Relaxed structures: I4/mmm TiAl3(001) on Fm-3m Au(100)

5 cells of TiAl3(001) on 9 of Au(100), with [2-10] along [011]; the film is strained by +2.2% and +2.2% in the plane and −0.9% along its normal. The learned potential PET-MAD placed the film on the substrate, for up to three pairs of terminations. DFT then relaxed up to 6 Å on each side of the interface, with the rest of the substrate held and the rest of the film rigid, and the same atoms of each slab alone.

The interface (45 Al, 54 Au and 15 Ti atoms), relaxed in r2SCAN+rVV10:
114
Lattice="8.722 0 0 0 8.722 0 0 0 36" pbc="T T F"
Au 1.456 1.448 6.535
Au 4.364 1.448 6.535
Au 7.271 1.448 6.535
Au 1.456 4.355 6.535
Au 4.364 4.355 6.535
Au 7.271 4.355 6.535
Au 1.456 7.262 6.535
Au 4.364 7.262 6.535
Au 7.271 7.262 6.535
Au 0.001 2.9 8.572
Au 2.908 2.9 8.572
Au 5.816 2.9 8.572
Au 0.001 5.807 8.572
Au 2.908 5.807 8.572
Au 5.816 5.807 8.572
Au 0.001 8.715 8.572
Au 2.908 8.715 8.572
Au 5.816 8.715 8.572
Au 1.46 1.457 10.64
Au 4.368 1.457 10.64
Au 7.275 1.457 10.64
Au 1.46 4.364 10.64
Au 4.368 4.364 10.64
Au 7.275 4.364 10.64
Au 1.46 7.271 10.64
Au 4.368 7.271 10.64
Au 7.275 7.271 10.64
Au 0.016 2.864 12.646
Au 8.719 5.861 12.645
Au 5.832 0.047 12.654
Au 2.966 2.877 12.707
Au 5.838 2.983 12.715
Au 2.897 5.746 12.717
Au 5.767 5.851 12.712
Au 2.9 8.683 12.653
Au 0.005 0.002 12.753
Au 1.431 4.213 14.637
Au 7.308 4.508 14.637
Au 4.484 1.455 14.681
Au 4.243 7.281 14.681
Au 1.629 1.271 14.794
Au 7.372 1.607 14.813
Au 1.352 7.112 14.815
Au 7.099 7.449 14.793
Au 4.361 4.365 15.148
Au 0.56 2.749 16.904
Au 8.142 5.972 16.914
Au 8.719 8.72 16.913
Au 5.86 0.677 17.035
Au 3.405 2.326 17.038
Au 5.303 6.4 17.039
Au 2.854 8.045 17.035
Au 6.495 3.579 17.064
Au 2.203 5.143 17.074
Al 7.774 1.717 18.828
Al 0.939 7.001 18.831
Ti 1.733 0.954 18.959
Ti 8.718 4.357 19.009
Ti 6.98 7.766 18.96
Ti 5.168 2.557 19.081
Al 2.6 3.554 19.144
Al 6.114 5.163 19.14
Ti 3.545 6.161 19.081
Al 4.356 8.72 19.064
Al 6.13 0.859 21.14
Al 3.484 1.722 21.147
Al 0.847 2.608 21.106
Al 6.982 3.446 21.143
Al 1.73 5.271 21.144
Al 7.865 6.109 21.106
Al 5.228 6.995 21.146
Al 2.582 7.859 21.14
Al 8.717 8.72 21.069
Al 4.357 4.359 21.153
Al 1.734 0.866 23.21
Ti 7.851 1.737 23.248
Al 5.234 2.608 23.229
Al 8.717 4.358 23.215
Al 3.477 6.109 23.229
Ti 0.86 6.979 23.248
Al 6.977 7.851 23.21
Ti 2.609 3.482 23.257
Ti 6.103 5.235 23.257
Ti 4.356 8.72 23.26
Al 6.098 0.869 25.343
Al 3.485 1.741 25.346
Al 0.865 2.613 25.343
Al 6.974 3.486 25.346
Al 4.354 4.358 25.343
Al 1.74 5.23 25.346
Al 7.843 6.102 25.343
Al 5.229 6.974 25.346
Al 2.609 7.846 25.343
Al 8.718 8.719 25.346
Al 4.357 0.001 27.403
Al 7.846 1.746 27.403
Al 2.612 3.49 27.403
Al 6.101 5.234 27.403
Al 0.868 6.979 27.403
Ti 1.742 0.872 27.479
Ti 5.23 2.616 27.479
Ti 8.719 4.361 27.479
Ti 3.486 6.105 27.479
Ti 6.975 7.849 27.479
Al 8.716 0.002 29.474
Al 6.1 0.875 29.474
Al 3.483 1.746 29.474
Al 0.867 2.62 29.474
Al 6.972 3.491 29.474
Al 4.356 4.364 29.474
Al 1.738 5.235 29.474
Al 7.845 6.108 29.474
Al 5.227 6.98 29.474
Al 2.612 7.853 29.474

The strained slab of I4/mmm TiAl3(001) alone (45 Al and 15 Ti atoms), relaxed in r2SCAN+rVV10:
60
Lattice="8.722 0 0 0 8.722 0 0 0 24" pbc="T T F"
Ti 1.737 0.863 6.838
Al 7.843 1.735 6.759
Ti 5.226 2.607 6.838
Al 2.61 3.48 6.759
Ti 8.715 4.351 6.838
Al 6.099 5.224 6.759
Ti 3.482 6.096 6.838
Al 0.865 6.968 6.759
Ti 6.971 7.84 6.838
Al 4.354 8.713 6.759
Al 6.098 0.862 8.904
Al 3.482 1.734 8.904
Al 0.865 2.607 8.904
Al 6.971 3.479 8.904
Al 4.354 4.351 8.904
Al 1.738 5.223 8.904
Al 7.843 6.096 8.904
Al 5.226 6.968 8.904
Al 2.61 7.84 8.904
Al 8.715 8.712 8.904
Al 1.738 0.862 10.996
Ti 7.843 1.734 11.048
Al 5.226 2.607 10.996
Ti 2.61 3.479 11.048
Al 8.715 4.351 10.996
Ti 6.098 5.223 11.048
Al 3.482 6.096 10.996
Ti 0.865 6.968 11.048
Al 6.971 7.84 10.996
Ti 4.354 8.712 11.048
Al 6.096 0.862 13.126
Al 3.483 1.734 13.128
Al 0.863 2.606 13.126
Al 6.972 3.478 13.128
Al 4.352 4.35 13.126
Al 1.739 5.223 13.128
Al 7.841 6.095 13.126
Al 5.228 6.967 13.128
Al 2.608 7.839 13.126
Al 8.716 8.712 13.128
Al 7.844 1.738 15.186
Al 2.611 3.483 15.186
Al 6.1 5.227 15.186
Al 0.866 6.971 15.186
Al 4.355 8.716 15.186
Ti 1.74 0.865 15.261
Ti 5.229 2.609 15.261
Ti 8.717 4.353 15.261
Ti 3.484 6.098 15.261
Ti 6.973 7.842 15.261
Al 6.099 0.868 17.256
Al 3.481 1.739 17.256
Al 0.866 2.612 17.256
Al 6.97 3.483 17.256
Al 4.354 4.357 17.256
Al 1.737 5.228 17.256
Al 7.843 6.101 17.256
Al 5.226 6.972 17.256
Al 2.61 7.845 17.256
Al 8.714 8.717 17.256

The interface (45 Al, 54 Au and 15 Ti atoms), relaxed in r2SCAN+rVV10:
114
Lattice="8.722 0 0 0 8.722 0 0 0 36" pbc="T T F"
Au 1.456 1.448 6.539
Au 4.364 1.448 6.539
Au 7.271 1.448 6.539
Au 1.456 4.355 6.539
Au 4.364 4.355 6.539
Au 7.271 4.355 6.539
Au 1.456 7.262 6.539
Au 4.364 7.262 6.539
Au 7.271 7.262 6.539
Au 0.001 2.9 8.575
Au 2.908 2.9 8.575
Au 5.816 2.9 8.575
Au 0.001 5.807 8.575
Au 2.908 5.807 8.575
Au 5.816 5.807 8.575
Au 0.001 8.715 8.575
Au 2.908 8.715 8.575
Au 5.816 8.715 8.575
Au 1.46 1.457 10.643
Au 4.368 1.457 10.643
Au 7.275 1.457 10.643
Au 1.46 4.364 10.643
Au 4.368 4.364 10.643
Au 7.275 4.364 10.643
Au 1.46 7.271 10.643
Au 4.368 7.271 10.643
Au 7.275 7.271 10.643
Au 5.849 0.062 12.694
Au 2.887 2.856 12.689
Au 5.766 2.939 12.694
Au 8.699 2.936 12.655
Au 0.005 5.818 12.743
Au 2.89 5.79 12.655
Au 5.847 5.848 12.659
Au 0.036 8.7 12.659
Au 2.973 8.698 12.69
Au 1.495 1.329 14.64
Au 7.253 1.594 14.647
Au 4.232 4.338 14.641
Au 4.5 7.301 14.649
Au 1.303 4.197 14.799
Au 7.106 4.515 14.807
Au 1.624 7.123 14.792
Au 7.417 7.435 14.799
Au 4.36 1.462 15.345
Au 2.794 5.198 16.927
Au 0.604 8.623 16.911
Au 8.076 3.027 16.961
Au 0 5.821 17.011
Au 5.921 6.455 16.952
Au 6.544 0.552 17.078
Au 2.151 2.368 17.09
Au 5.257 3.663 17.089
Au 3.434 7.99 17.079
Al 0.966 4.085 18.846
Al 6.985 4.856 18.846
Al 1.733 6.783 18.843
Al 7.762 7.556 18.843
Al 0.006 1.45 18.933
Al 4.352 5.808 18.934
Al 2.63 0.661 19.018
Al 6.086 2.248 19.011
Al 3.562 3.18 19.019
Al 5.149 8.447 19.009
Ti 7.867 3.195 20.899
Ti 2.618 4.962 20.904
Al 8.72 5.816 20.939
Ti 6.099 6.669 20.898
Ti 0.852 8.436 20.903
Al 6.972 0.567 21.038
Ti 4.36 1.453 21.006
Al 1.746 2.341 21.045
Al 5.246 4.066 21.042
Al 3.472 7.563 21.042
Al 0.866 4.078 23.05
Al 6.983 4.947 23.049
Al 7.851 7.553 23.049
Al 2.605 0.582 23.075
Al 8.719 1.454 23.061
Al 6.114 2.327 23.074
Al 3.487 3.209 23.075
Al 4.359 5.816 23.061
Al 1.735 6.684 23.05
Al 5.232 8.422 23.074
Ti 6.976 0.582 25.142
Ti 1.743 2.326 25.142
Ti 5.232 4.071 25.142
Ti 8.72 5.815 25.142
Ti 3.487 7.56 25.142
Al 4.358 1.455 25.205
Al 7.847 3.199 25.205
Al 2.613 4.943 25.205
Al 6.102 6.688 25.205
Al 0.869 8.432 25.205
Al 2.614 0.583 27.331
Al 8.719 1.457 27.331
Al 6.103 2.327 27.331
Al 3.485 3.201 27.331
Al 0.869 4.072 27.331
Al 6.974 4.946 27.331
Al 4.358 5.816 27.331
Al 1.741 6.69 27.331
Al 7.847 7.561 27.331
Al 5.23 8.434 27.331
Ti 4.358 1.454 29.359
Ti 7.847 3.199 29.359
Ti 2.614 4.943 29.359
Ti 6.103 6.688 29.359
Ti 0.87 8.432 29.359
Al 6.976 0.584 29.458
Al 1.742 2.328 29.458
Al 5.231 4.072 29.458
Al 8.72 5.817 29.458
Al 3.487 7.561 29.458

The strained slab of I4/mmm TiAl3(001) alone (45 Al and 15 Ti atoms), relaxed in r2SCAN+rVV10:
60
Lattice="8.722 0 0 0 8.722 0 0 0 24" pbc="T T F"
Al 2.619 0.579 6.761
Al 0.002 1.451 6.761
Al 6.108 2.323 6.761
Al 3.491 3.195 6.761
Al 0.874 4.067 6.76
Al 6.98 4.94 6.761
Al 4.363 5.812 6.761
Al 1.747 6.684 6.76
Al 7.852 7.556 6.761
Al 5.236 8.428 6.761
Ti 4.363 1.45 8.72
Ti 7.852 3.195 8.72
Ti 2.618 4.939 8.72
Ti 6.107 6.684 8.72
Ti 0.874 8.428 8.72
Al 6.98 0.578 8.841
Al 1.746 2.323 8.841
Al 5.235 4.067 8.841
Al 0.002 5.812 8.84
Al 3.491 7.556 8.841
Al 2.618 0.578 10.866
Al 0.001 1.45 10.866
Al 6.107 2.322 10.866
Al 3.49 3.194 10.866
Al 0.874 4.067 10.866
Al 6.979 4.939 10.866
Al 4.362 5.811 10.866
Al 1.746 6.683 10.866
Al 7.851 7.555 10.866
Al 5.234 8.428 10.866
Ti 6.979 0.577 12.943
Ti 1.746 2.321 12.943
Ti 5.234 4.066 12.943
Ti 0.001 5.81 12.943
Ti 3.49 7.555 12.943
Al 4.361 1.449 13.006
Al 7.849 3.194 13.006
Al 2.616 4.938 13.006
Al 6.105 6.683 13.006
Al 0.872 8.427 13.006
Al 2.617 0.578 15.132
Al -0.001 1.451 15.132
Al 6.105 2.322 15.132
Al 3.488 3.196 15.132
Al 0.872 4.067 15.132
Al 6.977 4.94 15.132
Al 4.361 5.811 15.132
Al 1.744 6.685 15.132
Al 7.85 7.555 15.132
Al 5.232 8.429 15.132
Ti 4.361 1.449 17.16
Ti 7.85 3.194 17.16
Ti 2.617 4.938 17.16
Ti 6.106 6.682 17.16
Ti 0.872 8.427 17.16
Al 6.978 0.578 17.259
Al 1.745 2.323 17.259
Al 5.234 4.067 17.259
Al 0.001 5.812 17.259
Al 3.49 7.556 17.259
